Relaxed structures: Im-3m Li(100) on Fm-3m CaO(100)

1 cell of Li(100) on 1 of CaO(100), with [010] along [011]; the film is strained by −2.4% and −2.4% in the plane and +4.9% along its normal. The learned potential PET-MAD placed the film on the substrate, for up to three pairs of terminations. DFT then relaxed up to 6 Å on each side of the interface, with the rest of the substrate held and the rest of the film rigid, and the same atoms of each slab alone.

The interface (Ca8Li7O8), relaxed in r2SCAN+rVV10:
23
Lattice="3.3892 0 0 0 3.3892 0 0 0 43.2" pbc="T T F"
Ca 1.695 1.692 6.861
O 3.389 3.386 6.892
O 1.694 1.694 9.237
Ca 0.001 3.388 9.227
O 0 0 11.619
Ca 1.695 1.695 11.619
Ca 0 0 14.016
O 1.695 1.695 14.016
O 0 0 16.412
Ca 1.695 1.695 16.412
Ca 0 0 18.809
O 1.695 1.695 18.809
O 0.002 0.001 21.2
Ca 1.696 1.696 21.189
Ca 0.003 0.002 23.56
O 1.698 1.697 23.558
Li 1.699 1.697 25.514
Li 0.011 0.003 27.393
Li 1.711 1.698 29.248
Li 0.017 0.003 30.999
Li 1.711 1.702 32.767
Li 0.017 0.014 34.551
Li 1.711 1.711 36.477

The strained slab of Im-3m Li(100) alone (Li7), relaxed in r2SCAN+rVV10:
7
Lattice="3.3892 0 0 0 3.3892 0 0 0 24" pbc="T T F"
Li 1.722 1.703 6.534
Li 0.028 0.011 8.45
Li 1.721 1.701 10.23
Li 0.026 0.002 11.988
Li 1.72 1.701 13.756
Li 0.026 0.013 15.54
Li 1.721 1.71 17.466
